Relaxed structures from a DFT study of the reaction O-H* + MoO2Cl2 → O-MoO2Cl* + HCl (first ligand exchange) on Ge(100)-(2×1), with one OH and one H on each dimer, and every OH on the same side of the row

They can include metastable forms and reference structures, such as a clean host or a free molecule. Learned potentials proposed many of the starting structures, and made any amorphous part.

A slab (Cl2Ge56H24MoO6), relaxed in r2SCAN+rVV10 with the first 32 atoms held:
89
Lattice="11.3135 0 0 0 11.3135 0 0 0 27.5" pbc="T T F"
H 3.679 0.85 6.012
H 9.329 0.845 6
H 4.81 1.982 6.005
H 10.466 1.981 6.005
H 0.845 3.673 6
H 6.507 3.678 6.012
H 1.98 4.81 6.005
H 7.639 4.811 6.005
H 3.673 6.502 6
H 9.335 6.507 6.012
H 4.809 7.637 6.005
H 10.467 7.639 6.005
H 0.85 9.335 6.012
H 6.502 9.33 6
H 1.982 10.467 6.005
H 7.637 10.466 6.005
Ge 2.828 0 6.94
Ge 8.485 0 6.94
Ge 0 2.828 6.94
Ge 5.657 2.828 6.94
Ge 2.828 5.657 6.94
Ge 8.485 5.657 6.94
Ge 0 8.485 6.94
Ge 5.657 8.485 6.94
Ge 1.414 1.414 8.354
Ge 7.071 1.414 8.354
Ge 4.243 4.243 8.354
Ge 9.899 4.243 8.354
Ge 1.414 7.071 8.354
Ge 7.071 7.071 8.354
Ge 4.243 9.899 8.354
Ge 9.899 9.899 8.354
Ge 11.293 0.024 9.761
Ge 2.804 2.848 9.763
Ge 8.508 2.821 9.762
Ge 0.013 5.626 9.756
Ge 5.639 5.678 9.764
Ge 2.861 8.468 9.757
Ge 8.461 8.506 9.762
Ge 5.668 11.289 9.758
Ge 4.236 1.409 11.094
Ge 7.086 4.263 11.105
Ge 9.883 7.049 11.086
Ge 1.439 9.916 11.082
Ge 9.905 1.428 11.248
Ge 7.056 9.895 11.249
Ge 1.396 4.23 11.252
Ge 4.25 7.076 11.254
Ge 5.69 2.803 12.431
Ge 0.049 8.439 12.39
Ge 2.816 0.022 12.497
Ge 8.476 5.678 12.519
Ge 8.47 0.017 12.674
Ge 11.297 2.833 12.742
Ge 2.824 5.648 12.677
Ge 5.655 8.49 12.735
Ge 4.324 4.154 13.919
Ge 9.98 9.792 13.85
Ge 7.004 1.484 14.026
Ge 1.347 7.12 13.999
Ge 4.165 9.985 14.026
Ge 1.473 1.372 14.087
Ge 9.806 4.311 14.058
Ge 7.121 7.023 14.103
Ge 0.514 10.694 15.148
Ge 9.104 7.992 15.227
Ge 5.148 0.515 15.293
Ge 3.417 2.339 15.266
Ge 7.935 3.352 15.305
Ge 6.132 5.097 15.263
Ge 10.82 6.158 15.292
Ge 2.322 8.966 15.273
O 10.945 2.26 16.246
H 5.526 0.153 16.736
H 11.202 5.837 16.744
H 2.633 8.627 16.736
H 8.241 2.989 16.764
O 9.016 8.886 16.811
O 3.222 3.11 16.873
O 5.571 5.53 16.907
O 11.104 10.984 16.854
H 10.352 10.379 17.024
H 4.888 4.907 17.194
H 2.741 2.536 17.491
H 8.681 8.367 17.55
Mo 11.039 1.632 17.821
O 1.357 1.372 18.201
Cl 9.283 0.508 18.855
Cl 10.601 3.519 19.024

A slab (Cl2Ge56H24MoO6), relaxed in r2SCAN+rVV10 with the first 32 atoms held:
89
Lattice="11.3135 0 0 0 11.3135 0 0 0 27.5" pbc="T T F"
H 3.679 0.85 6.012
H 9.329 0.845 6
H 4.81 1.982 6.005
H 10.466 1.981 6.005
H 0.845 3.673 6
H 6.507 3.678 6.012
H 1.98 4.81 6.005
H 7.639 4.811 6.005
H 3.673 6.502 6
H 9.335 6.507 6.012
H 4.809 7.637 6.005
H 10.467 7.639 6.005
H 0.85 9.335 6.012
H 6.502 9.33 6
H 1.982 10.467 6.005
H 7.637 10.466 6.005
Ge 2.828 0 6.94
Ge 8.485 0 6.94
Ge 0 2.828 6.94
Ge 5.657 2.828 6.94
Ge 2.828 5.657 6.94
Ge 8.485 5.657 6.94
Ge 0 8.485 6.94
Ge 5.657 8.485 6.94
Ge 1.414 1.414 8.354
Ge 7.071 1.414 8.354
Ge 4.243 4.243 8.354
Ge 9.899 4.243 8.354
Ge 1.414 7.071 8.354
Ge 7.071 7.071 8.354
Ge 4.243 9.899 8.354
Ge 9.899 9.899 8.354
Ge 11.293 0.025 9.763
Ge 2.804 2.847 9.763
Ge 8.511 2.821 9.761
Ge 0.014 5.623 9.756
Ge 5.639 5.68 9.764
Ge 2.861 8.472 9.757
Ge 8.461 8.505 9.762
Ge 5.666 11.288 9.758
Ge 4.234 1.406 11.096
Ge 7.089 4.263 11.101
Ge 9.882 7.046 11.082
Ge 1.441 9.92 11.086
Ge 7.055 9.895 11.247
Ge 9.906 1.431 11.251
Ge 1.395 4.227 11.253
Ge 4.248 7.08 11.252
Ge 5.696 2.798 12.422
Ge 0.054 8.431 12.382
Ge 2.809 0.031 12.511
Ge 8.474 5.678 12.52
Ge 8.467 0.019 12.67
Ge 2.823 5.648 12.67
Ge 5.651 8.493 12.737
Ge 11.297 2.834 12.753
Ge 9.981 9.788 13.83
Ge 4.332 4.156 13.898
Ge 7.005 1.485 14.027
Ge 1.349 7.116 13.997
Ge 4.163 9.989 14.034
Ge 1.471 1.379 14.113
Ge 9.802 4.315 14.062
Ge 7.115 7.021 14.103
Ge 0.517 10.669 15.14
Ge 9.096 8.002 15.215
Ge 5.15 0.52 15.3
Ge 3.436 2.356 15.265
Ge 7.94 3.346 15.313
Ge 6.13 5.089 15.261
Ge 10.816 6.165 15.294
Ge 2.328 8.953 15.275
O 10.941 2.343 16.54
H 5.531 0.163 16.743
H 11.196 5.847 16.748
H 2.631 8.604 16.736
H 8.252 2.972 16.766
O 3.295 3.206 16.845
O 8.977 8.93 16.784
O 11.038 10.919 16.822
O 5.538 5.502 16.898
H 10.228 10.375 16.939
H 4.833 4.883 17.143
H 8.642 8.422 17.531
H 3.023 2.604 17.554
Mo 11.228 1.433 17.939
Cl 2.095 0.465 18.073
O 9.76 0.971 18.626
Cl 0.591 3.044 19.412

A slab (Cl2Ge56H24MoO6), relaxed in r2SCAN+rVV10 with the first 32 atoms held:
89
Lattice="11.3135 0 0 0 11.3135 0 0 0 27.5" pbc="T T F"
H 3.679 0.85 6.012
H 9.329 0.845 6
H 4.81 1.982 6.005
H 10.466 1.981 6.005
H 0.845 3.673 6
H 6.507 3.678 6.012
H 1.98 4.81 6.005
H 7.639 4.811 6.005
H 3.673 6.502 6
H 9.335 6.507 6.012
H 4.809 7.637 6.005
H 10.467 7.639 6.005
H 0.85 9.335 6.012
H 6.502 9.33 6
H 1.982 10.467 6.005
H 7.637 10.466 6.005
Ge 2.828 0 6.94
Ge 8.485 0 6.94
Ge 0 2.828 6.94
Ge 5.657 2.828 6.94
Ge 2.828 5.657 6.94
Ge 8.485 5.657 6.94
Ge 0 8.485 6.94
Ge 5.657 8.485 6.94
Ge 1.414 1.414 8.354
Ge 7.071 1.414 8.354
Ge 4.243 4.243 8.354
Ge 9.899 4.243 8.354
Ge 1.414 7.071 8.354
Ge 7.071 7.071 8.354
Ge 4.243 9.899 8.354
Ge 9.899 9.899 8.354
Ge 11.293 0.024 9.761
Ge 2.804 2.848 9.763
Ge 8.508 2.821 9.762
Ge 0.014 5.626 9.756
Ge 5.64 5.678 9.764
Ge 2.862 8.468 9.756
Ge 8.461 8.506 9.762
Ge 5.668 11.29 9.758
Ge 4.236 1.409 11.094
Ge 7.086 4.262 11.105
Ge 9.884 7.049 11.085
Ge 1.44 9.915 11.081
Ge 9.905 1.428 11.248
Ge 7.056 9.895 11.248
Ge 1.396 4.23 11.252
Ge 4.25 7.076 11.254
Ge 5.689 2.803 12.432
Ge 0.05 8.439 12.389
Ge 2.817 0.021 12.496
Ge 8.477 5.678 12.518
Ge 8.47 0.017 12.673
Ge 11.298 2.833 12.741
Ge 2.825 5.648 12.678
Ge 5.655 8.489 12.734
Ge 9.981 9.791 13.848
Ge 4.324 4.154 13.923
Ge 7.004 1.483 14.026
Ge 1.348 7.12 13.998
Ge 4.165 9.984 14.026
Ge 1.474 1.371 14.085
Ge 9.808 4.311 14.057
Ge 7.122 7.022 14.101
Ge 0.514 10.694 15.146
Ge 9.105 7.992 15.225
Ge 5.148 0.515 15.294
Ge 3.416 2.337 15.268
Ge 7.936 3.351 15.303
Ge 6.135 5.098 15.262
Ge 10.82 6.159 15.291
Ge 2.321 8.966 15.272
O 10.936 2.253 16.234
H 5.527 0.154 16.738
H 11.2 5.84 16.744
H 2.629 8.628 16.736
H 8.239 2.992 16.763
O 9.018 8.886 16.808
O 3.213 3.102 16.876
O 5.588 5.535 16.91
O 11.102 10.982 16.851
H 10.352 10.373 17.019
H 4.907 4.914 17.207
H 2.724 2.529 17.489
H 8.674 8.372 17.547
Mo 11.016 1.634 17.813
O 1.331 1.386 18.212
Cl 9.26 0.5 18.836
Cl 10.549 3.524 19.001

A slab (Cl2Ge56H24MoO6), relaxed in r2SCAN+rVV10 with the first 32 atoms held:
89
Lattice="11.3135 0 0 0 11.3135 0 0 0 27.5" pbc="T T F"
H 3.678 0.85 6.012
H 9.329 0.845 6
H 4.81 1.982 6.005
H 10.466 1.981 6.005
H 0.845 3.673 6
H 6.507 3.678 6.011
H 1.98 4.81 6.005
H 7.639 4.81 6.005
H 3.673 6.502 6
H 9.335 6.507 6.012
H 4.809 7.638 6.005
H 10.467 7.639 6.005
H 0.85 9.335 6.012
H 6.502 9.33 6
H 1.982 10.467 6.005
H 7.637 10.466 6.005
Ge 2.828 0 6.94
Ge 8.485 0 6.94
Ge 0 2.828 6.94
Ge 5.657 2.828 6.94
Ge 2.828 5.657 6.94
Ge 8.485 5.657 6.94
Ge 0 8.485 6.94
Ge 5.657 8.485 6.94
Ge 1.414 1.414 8.354
Ge 7.071 1.414 8.354
Ge 4.243 4.243 8.354
Ge 9.899 4.243 8.354
Ge 1.414 7.071 8.354
Ge 7.071 7.071 8.354
Ge 4.243 9.899 8.354
Ge 9.899 9.899 8.354
Ge 11.294 0.024 9.762
Ge 2.805 2.846 9.763
Ge 8.513 2.819 9.759
Ge 0.014 5.623 9.756
Ge 5.638 5.68 9.763
Ge 2.859 8.474 9.757
Ge 8.46 8.506 9.761
Ge 5.664 11.288 9.759
Ge 4.23 1.404 11.099
Ge 7.09 4.261 11.095
Ge 9.883 7.048 11.081
Ge 1.44 9.922 11.089
Ge 7.054 9.894 11.247
Ge 9.907 1.429 11.25
Ge 1.398 4.227 11.252
Ge 4.248 7.082 11.25
Ge 5.7 2.796 12.417
Ge 0.053 8.432 12.384
Ge 2.804 0.033 12.521
Ge 8.473 5.678 12.511
Ge 8.47 0.015 12.668
Ge 2.825 5.651 12.669
Ge 5.648 8.494 12.737
Ge 11.302 2.831 12.75
Ge 9.983 9.789 13.833
Ge 4.338 4.158 13.888
Ge 7.009 1.484 14.023
Ge 9.808 4.318 14.048
Ge 1.351 7.119 13.998
Ge 4.16 9.989 14.039
Ge 1.464 1.379 14.132
Ge 7.115 7.017 14.096
Ge 9.095 7.995 15.206
Ge 0.501 10.672 15.166
Ge 5.153 0.523 15.297
Ge 3.443 2.364 15.261
Ge 7.95 3.347 15.3
Ge 6.135 5.086 15.258
Ge 10.816 6.164 15.287
Ge 2.32 8.959 15.281
H 5.532 0.172 16.743
O 11.165 2.48 16.742
H 8.286 2.974 16.748
H 11.188 5.842 16.74
H 2.628 8.603 16.74
O 3.344 3.23 16.84
O 8.964 8.9 16.785
O 11.004 10.911 16.832
O 5.542 5.487 16.896
H 10.223 10.326 16.938
H 4.835 4.866 17.134
H 8.627 8.381 17.523
H 3.08 2.635 17.555
Cl 2.128 0.491 17.997
Mo 11.284 1.428 18.056
Cl 9.174 0.786 18.708
O 0.307 2.409 19.38

A slab (Ge56H24O4), relaxed in r2SCAN+rVV10 with the first 32 atoms held:
84
Lattice="11.3135 0 0 0 11.3135 0 0 0 27.5" pbc="T T F"
H 3.678 0.85 6.012
H 9.329 0.845 6
H 4.81 1.982 6.005
H 10.466 1.981 6.005
H 0.845 3.673 6
H 6.507 3.678 6.011
H 1.98 4.81 6.005
H 7.639 4.81 6.005
H 3.673 6.502 6
H 9.335 6.507 6.012
H 4.809 7.638 6.005
H 10.467 7.639 6.005
H 0.85 9.335 6.012
H 6.502 9.33 6
H 1.982 10.467 6.005
H 7.637 10.466 6.005
Ge 2.828 0 6.94
Ge 8.485 0 6.94
Ge 0 2.828 6.94
Ge 5.657 2.828 6.94
Ge 2.828 5.657 6.94
Ge 8.485 5.657 6.94
Ge 0 8.485 6.94
Ge 5.657 8.485 6.94
Ge 1.414 1.414 8.354
Ge 7.071 1.414 8.354
Ge 4.243 4.243 8.354
Ge 9.899 4.243 8.354
Ge 1.414 7.071 8.354
Ge 7.071 7.071 8.354
Ge 4.243 9.899 8.354
Ge 9.899 9.899 8.354
Ge 11.292 0.021 9.761
Ge 2.807 2.85 9.76
Ge 8.506 2.809 9.76
Ge 0.019 5.637 9.76
Ge 5.636 5.678 9.761
Ge 2.848 8.466 9.759
Ge 8.464 8.506 9.761
Ge 5.677 11.293 9.759
Ge 4.245 1.416 11.091
Ge 7.074 4.246 11.092
Ge 9.901 7.073 11.093
Ge 1.417 9.902 11.092
Ge 9.897 1.413 11.25
Ge 1.411 4.241 11.249
Ge 4.241 7.07 11.249
Ge 7.069 9.898 11.25
Ge 5.669 2.822 12.457
Ge 8.494 5.653 12.463
Ge 0.011 8.48 12.46
Ge 2.838 11.31 12.46
Ge 8.482 0 12.705
Ge 11.309 2.829 12.706
Ge 2.824 5.656 12.702
Ge 5.654 8.485 12.705
Ge 1.487 1.342 14.001
Ge 7 1.484 14.016
Ge 4.316 4.169 13.992
Ge 9.827 4.312 14.018
Ge 7.142 6.998 14.004
Ge 1.344 7.139 14.015
Ge 9.973 9.827 13.998
Ge 4.172 9.969 14.015
Ge 3.376 2.296 15.242
Ge 6.196 5.12 15.245
Ge 9.031 7.951 15.245
Ge 0.546 10.776 15.244
Ge 5.145 0.51 15.276
Ge 7.971 3.339 15.278
Ge 10.802 6.166 15.277
Ge 2.318 8.993 15.275
H 5.511 0.148 16.724
H 8.33 2.981 16.728
H 11.168 5.805 16.725
H 2.686 8.629 16.722
O 0.159 0.054 16.899
O 3 2.902 16.895
O 5.799 5.698 16.902
O 8.652 8.549 16.9
H 5.172 5.108 17.336
H 2.402 2.306 17.361
H 8.051 7.953 17.361
H 10.868 10.769 17.353

A slab (ClGe56H23MoO6), relaxed in r2SCAN+rVV10 with the first 32 atoms held:
87
Lattice="11.3135 0 0 0 11.3135 0 0 0 27.5" pbc="T T F"
H 3.679 0.85 6.012
H 9.329 0.845 6
H 4.81 1.982 6.005
H 10.466 1.981 6.005
H 0.845 3.673 6
H 6.507 3.678 6.011
H 1.98 4.81 6.005
H 7.639 4.811 6.005
H 3.673 6.502 6
H 9.335 6.507 6.012
H 4.809 7.637 6.005
H 10.467 7.639 6.005
H 0.85 9.335 6.012
H 6.502 9.33 6
H 1.982 10.467 6.005
H 7.637 10.466 6.005
Ge 2.828 0 6.94
Ge 8.485 0 6.94
Ge 0 2.828 6.94
Ge 5.657 2.828 6.94
Ge 2.828 5.657 6.94
Ge 8.485 5.657 6.94
Ge 0 8.485 6.94
Ge 5.657 8.485 6.94
Ge 1.414 1.414 8.354
Ge 7.071 1.414 8.354
Ge 4.243 4.243 8.354
Ge 9.899 4.243 8.354
Ge 1.414 7.071 8.354
Ge 7.071 7.071 8.354
Ge 4.243 9.899 8.354
Ge 9.899 9.899 8.354
Ge 11.292 0.021 9.764
Ge 2.807 2.849 9.761
Ge 8.505 2.805 9.76
Ge 0.024 5.637 9.757
Ge 5.636 5.677 9.762
Ge 2.845 8.465 9.761
Ge 8.464 8.508 9.76
Ge 5.676 11.298 9.76
Ge 4.247 1.422 11.097
Ge 7.071 4.238 11.091
Ge 9.902 7.071 11.084
Ge 1.41 9.898 11.099
Ge 1.411 4.241 11.25
Ge 4.236 7.07 11.248
Ge 7.072 9.906 11.248
Ge 9.898 1.413 11.255
Ge 8.509 5.637 12.444
Ge 5.661 2.832 12.474
Ge 11.309 8.478 12.468
Ge 2.839 11.307 12.459
Ge 8.477 0.009 12.718
Ge 11.305 2.835 12.71
Ge 2.825 5.652 12.706
Ge 5.656 8.489 12.692
Ge 1.499 1.361 13.997
Ge 6.999 1.498 14.032
Ge 4.306 4.173 14.021
Ge 9.828 4.313 14.03
Ge 7.153 6.993 13.951
Ge 1.329 7.126 14.013
Ge 9.939 9.806 14.022
Ge 4.187 9.978 14.013
Ge 6.211 5.147 15.226
Ge 0.586 10.724 15.162
Ge 5.159 0.507 15.299
Ge 3.385 2.272 15.273
Ge 7.969 3.356 15.291
Ge 10.796 6.161 15.296
Ge 8.997 7.92 15.266
Ge 2.352 8.958 15.264
H 5.516 0.134 16.743
H 8.311 3.015 16.744
H 11.174 5.797 16.738
H 2.671 8.644 16.731
O 0.063 2.712 16.945
O 5.897 5.836 16.862
O 8.489 8.42 16.907
O 0.178 11.171 16.903
O 2.988 2.685 16.971
H 2.071 2.995 17.023
H 7.807 7.827 17.247
H 5.455 5.209 17.445
Mo 11.03 1.324 17.88
O 9.367 1.301 18.165
Cl 0.833 1.397 19.842

A slab (ClGe56H23MoO6), relaxed in r2SCAN+rVV10 with the first 32 atoms held:
87
Lattice="11.3135 0 0 0 11.3135 0 0 0 27.5" pbc="T T F"
H 3.679 0.85 6.012
H 9.329 0.845 6
H 4.81 1.982 6.005
H 10.466 1.981 6.005
H 0.845 3.673 6
H 6.507 3.678 6.012
H 1.98 4.81 6.005
H 7.639 4.811 6.005
H 3.673 6.502 6
H 9.335 6.507 6.012
H 4.809 7.637 6.005
H 10.467 7.639 6.005
H 0.85 9.335 6.012
H 6.502 9.33 6
H 1.982 10.467 6.005
H 7.637 10.466 6.005
Ge 2.828 0 6.94
Ge 8.485 0 6.94
Ge 0 2.828 6.94
Ge 5.657 2.828 6.94
Ge 2.828 5.657 6.94
Ge 8.485 5.657 6.94
Ge 0 8.485 6.94
Ge 5.657 8.485 6.94
Ge 1.414 1.414 8.354
Ge 7.071 1.414 8.354
Ge 4.243 4.243 8.354
Ge 9.899 4.243 8.354
Ge 1.414 7.071 8.354
Ge 7.071 7.071 8.354
Ge 4.243 9.899 8.354
Ge 9.899 9.899 8.354
Ge 11.292 0.021 9.764
Ge 2.807 2.848 9.76
Ge 8.507 2.805 9.759
Ge 0.022 5.635 9.756
Ge 5.636 5.677 9.762
Ge 2.845 8.468 9.761
Ge 8.464 8.509 9.759
Ge 5.675 11.297 9.76
Ge 4.243 1.419 11.096
Ge 7.074 4.239 11.089
Ge 9.901 7.07 11.082
Ge 1.413 9.902 11.103
Ge 1.41 4.238 11.247
Ge 4.238 7.074 11.247
Ge 7.073 9.906 11.247
Ge 9.899 1.414 11.256
Ge 8.506 5.641 12.446
Ge 2.836 0.001 12.472
Ge 5.667 2.826 12.464
Ge 0 8.474 12.463
Ge 8.478 0.008 12.716
Ge 11.307 2.832 12.715
Ge 2.824 5.651 12.696
Ge 5.658 8.492 12.693
Ge 1.492 1.362 14.023
Ge 6.998 1.495 14.031
Ge 4.305 4.168 13.997
Ge 9.828 4.316 14.027
Ge 7.15 6.996 13.959
Ge 1.333 7.12 14.009
Ge 9.943 9.803 14.013
Ge 4.191 9.98 14.015
Ge 6.192 5.146 15.219
Ge 0.586 10.707 15.169
Ge 5.154 0.515 15.303
Ge 3.385 2.291 15.279
Ge 7.958 3.366 15.277
Ge 10.798 6.162 15.297
Ge 9.002 7.923 15.265
Ge 2.357 8.951 15.256
H 5.519 0.143 16.746
H 8.301 3.04 16.734
H 11.177 5.796 16.738
H 2.668 8.639 16.725
O 5.848 5.802 16.859
O 8.512 8.457 16.902
O 0.186 11.077 16.928
O 3.046 2.777 16.966
O 0.114 2.611 17.059
H 2.104 2.968 17.089
H 7.848 7.862 17.273
H 5.327 5.189 17.391
Mo 11.139 1.203 17.986
Cl 8.998 1.118 18.716
O 0.879 1.217 19.297

A slab (ClGe56H23MoO6), relaxed in r2SCAN+rVV10 with the first 32 atoms held:
87
Lattice="11.3135 0 0 0 11.3135 0 0 0 27.5" pbc="T T F"
H 3.678 0.85 6.012
H 9.329 0.845 6
H 4.81 1.982 6.005
H 10.466 1.981 6.005
H 0.845 3.673 6
H 6.507 3.678 6.011
H 1.98 4.81 6.005
H 7.639 4.81 6.005
H 3.673 6.502 6
H 9.335 6.507 6.012
H 4.809 7.638 6.005
H 10.467 7.639 6.005
H 0.85 9.335 6.012
H 6.502 9.33 6
H 1.982 10.467 6.005
H 7.637 10.466 6.005
Ge 2.828 0 6.94
Ge 8.485 0 6.94
Ge 0 2.828 6.94
Ge 5.657 2.828 6.94
Ge 2.828 5.657 6.94
Ge 8.485 5.657 6.94
Ge 0 8.485 6.94
Ge 5.657 8.485 6.94
Ge 1.414 1.414 8.354
Ge 7.071 1.414 8.354
Ge 4.243 4.243 8.354
Ge 9.899 4.243 8.354
Ge 1.414 7.071 8.354
Ge 7.071 7.071 8.354
Ge 4.243 9.899 8.354
Ge 9.899 9.899 8.354
Ge 11.293 0.024 9.76
Ge 2.805 2.846 9.76
Ge 8.508 2.82 9.762
Ge 0.015 5.625 9.758
Ge 5.64 5.679 9.761
Ge 2.861 8.469 9.758
Ge 8.462 8.506 9.761
Ge 5.665 11.29 9.761
Ge 4.231 1.411 11.099
Ge 7.08 4.259 11.101
Ge 9.887 7.053 11.085
Ge 1.435 9.915 11.084
Ge 9.899 1.42 11.247
Ge 7.062 9.898 11.247
Ge 1.404 4.228 11.251
Ge 4.254 7.077 11.252
Ge 5.693 2.798 12.435
Ge 0.042 8.448 12.398
Ge 2.811 0.018 12.504
Ge 8.472 5.68 12.506
Ge 8.469 0.013 12.683
Ge 11.3 2.825 12.732
Ge 2.834 5.645 12.676
Ge 5.662 8.49 12.73
Ge 4.339 4.16 13.927
Ge 9.984 9.806 13.872
Ge 7.013 1.486 14.032
Ge 9.807 4.31 14.032
Ge 1.357 7.12 13.984
Ge 4.176 9.984 14.024
Ge 1.467 1.364 14.1
Ge 7.129 7.022 14.1
Ge 3.427 2.328 15.247
Ge 9.117 7.981 15.219
Ge 0.532 10.664 15.188
Ge 5.161 0.513 15.291
Ge 7.961 3.337 15.308
Ge 6.161 5.092 15.267
Ge 10.829 6.152 15.265
Ge 2.345 8.949 15.264
O 8.418 0.091 16.311
H 5.504 0.159 16.744
H 11.199 5.828 16.72
H 2.657 8.603 16.726
H 8.33 2.979 16.751
O 3.201 3.087 16.872
O 5.608 5.539 16.911
O 9.041 8.759 16.87
O 11.196 10.819 16.894
H 4.925 4.921 17.207
H 2.843 2.482 17.529
H 8.717 8.199 17.585
Mo 9.523 11.191 17.587
O 9.717 1.426 18.227
Cl 8.752 10.105 19.467
